Relaxed crystal structures

Bi8Te3 (R-3m), relaxed in rev-vdW-DF2:
{"group": "R-3m", "cell": {"a": 4.51, "c": 66.08}, "sites": [["Bi", "6c", 0, 0, 0.0923], ["Bi", "6c", 0, 0, 0.1792], ["Bi", "6c", 0, 0, 0.3632], ["Bi", "6c", 0, 0, 0.4507], ["Te", "3a", 0, 0, 0], ["Te", "6c", 0, 0, 0.2777]]}

BiThTe (P4/nmm), relaxed in rev-vdW-DF2:
{"group": "P4/nmm", "origin": 2, "cell": {"a": 4.516, "c": 9.154}, "sites": [["Bi", "2a", 0.75, 0.25, 0], ["Th", "2c", 0.25, 0.25, 0.2749], ["Te", "2c", 0.25, 0.25, 0.633]]}

YBiTe (P4/nmm), relaxed in rev-vdW-DF2:
{"group": "P4/nmm", "origin": 2, "cell": {"a": 4.372, "c": 9.29}, "sites": [["Bi", "2a", 0.75, 0.25, 0], ["Y", "2c", 0.25, 0.25, 0.2842], ["Te", "2c", 0.25, 0.25, 0.6247]]}

LuBiTe (P4/nmm), relaxed in rev-vdW-DF2:
{"group": "P4/nmm", "origin": 2, "cell": {"a": 4.342, "c": 9.102}, "sites": [["Bi", "2a", 0.75, 0.25, 0], ["Lu", "2c", 0.25, 0.25, 0.2842], ["Te", "2c", 0.25, 0.25, 0.6236]]}

ThBi2Te (Cmcm), relaxed in rev-vdW-DF2:
{"group": "Cmcm", "cell": {"a": 4.439, "b": 26.547, "c": 4.44}, "sites": [["Th", "4c", 0, 0.171, 0.25], ["Bi", "4c", 0, 0.9315, 0.25], ["Bi", "4c", 0, 0.5745, 0.25], ["Te", "4c", 0, 0.2948, 0.25]]}

BaY2Bi4Te2 (P4mm), relaxed in rev-vdW-DF2:
{"group": "P4mm", "cell": {"a": 4.469, "c": 14.892}, "sites": [["Ba", "1a", 0, 0, 0], ["Bi", "2c", 0.5, 0, 0.1935], ["Bi", "2c", 0.5, 0, 0.8069], ["Y", "1b", 0.5, 0.5, 0.3699], ["Y", "1a", 0, 0, 0.6317], ["Te", "1b", 0.5, 0.5, 0.5788], ["Te", "1a", 0, 0, 0.4218]]}

YBi2Te (Cmcm), relaxed in rev-vdW-DF2:
{"group": "Cmcm", "cell": {"a": 4.223, "b": 27.247, "c": 4.38}, "sites": [["Y", "4c", 0, 0.1772, 0.25], ["Bi", "4c", 0, 0.9477, 0.25], ["Bi", "4c", 0, 0.5864, 0.25], ["Te", "4c", 0, 0.2939, 0.25]]}

LaBi2Te (Cmcm), relaxed in rev-vdW-DF2:
{"group": "Cmcm", "cell": {"a": 4.526, "b": 26.88, "c": 4.399}, "sites": [["La", "4c", 0, 0.1755, 0.25], ["Bi", "4c", 0, 0.9203, 0.25], ["Bi", "4c", 0, 0.552, 0.25], ["Te", "4c", 0, 0.2982, 0.25]]}

AcBiTe (P4/nmm), relaxed in rev-vdW-DF2:
{"group": "P4/nmm", "origin": 2, "cell": {"a": 4.588, "c": 9.966}, "sites": [["Bi", "2a", 0.75, 0.25, 0], ["Ac", "2c", 0.25, 0.25, 0.2856], ["Te", "2c", 0.25, 0.25, 0.6281]]}

LiAcBi2Te (P4/nmm), relaxed in LDA:
{"group": "P4/nmm", "origin": 2, "cell": {"a": 4.536, "c": 14.106}, "sites": [["Li", "2c", 0.25, 0.25, -0.0017], ["Bi", "4f", 0.75, 0.25, 0.1545], ["Ac", "2c", 0.25, 0.25, 0.354], ["Te", "2c", 0.25, 0.25, 0.5907]]}

NaAcBi2Te (P4/nmm), relaxed in rev-vdW-DF2:
{"group": "P4/nmm", "origin": 2, "cell": {"a": 4.643, "c": 14.926}, "sites": [["Na", "2c", 0.25, 0.25, -0.0002], ["Bi", "4f", 0.75, 0.25, 0.1703], ["Ac", "2c", 0.25, 0.25, 0.3604], ["Te", "2c", 0.25, 0.25, 0.5871]]}

NaAcBi2Te (P4/nmm), relaxed in r2SCAN+rVV10:
{"group": "P4/nmm", "origin": 2, "cell": {"a": 4.638, "c": 14.894}, "sites": [["Na", "2c", 0.25, 0.25, 0.0003], ["Bi", "4f", 0.75, 0.25, 0.1685], ["Ac", "2c", 0.25, 0.25, 0.359], ["Te", "2c", 0.25, 0.25, 0.5871]]}
